Relaxed crystal structures

CdAlSbTe (R3m), relaxed in r2SCAN+rVV10:
{"group": "R3m", "cell": {"a": 4.44, "c": 22.177}, "sites": [["Cd", "3a", 0, 0, 0], ["Al", "3a", 0, 0, 0.4946], ["Sb", "3a", 0, 0, 0.1249], ["Te", "3a", 0, 0, 0.614]]}

Cu2GaAlTe4 (I-4), relaxed in r2SCAN+rVV10:
{"group": "I-4", "cell": {"a": 6.009, "c": 11.95}, "sites": [["Cu", "2a", 0, 0, 0], ["Cu", "2c", 0, 0.5, 0.25], ["Ga", "2b", 0, 0, 0.5], ["Al", "2d", 0, 0.5, 0.75], ["Te", "8g", 0.2395, 0.2497, 0.1253]]}

Cd4BeTe5 (I-4), relaxed in r2SCAN+rVV10:
{"group": "I-4", "cell": {"a": 9.977, "c": 6.362}, "sites": [["Cd", "8g", 0.1027, 0.2914, 0.4993], ["Be", "2a", 0, 0, 0], ["Te", "2c", 0, 0.5, 0.25], ["Te", "8g", 0.0872, 0.817, 0.7801]]}

CuIn2AsTe2 (I-4m2), relaxed in r2SCAN+rVV10:
{"group": "I-4m2", "cell": {"a": 4.356, "c": 18.507}, "sites": [["Cu", "2a", 0, 0, 0], ["In", "4e", 0, 0, 0.3309], ["As", "2c", 0, 0.5, 0.25], ["Te", "4f", 0, 0.5, 0.5735]]}

BaCuScTe3 (Cmcm), relaxed in r2SCAN+rVV10:
{"group": "Cmcm", "cell": {"a": 4.317, "b": 14.662, "c": 10.981}, "sites": [["Ba", "4c", 0, 0.2485, 0.25], ["Cu", "4c", 0, 0.5344, 0.25], ["Sc", "4a", 0, 0, 0], ["Te", "4c", 0, 0.9328, 0.25], ["Te", "8f", 0, 0.3672, 0.5523]]}

CdAlSbTe (Pmn21), relaxed in r2SCAN+rVV10:
{"group": "Pmn2_1", "cell": {"a": 4.428, "b": 8.97, "c": 6.355}, "sites": [["Cd", "2a", 0, 0.1484, 0], ["Te", "2a", 0, 0.8705, 0.7775], ["Al", "2a", 0, 0.6166, -0.0083], ["Sb", "2a", 0, 0.3881, 0.7259]]}
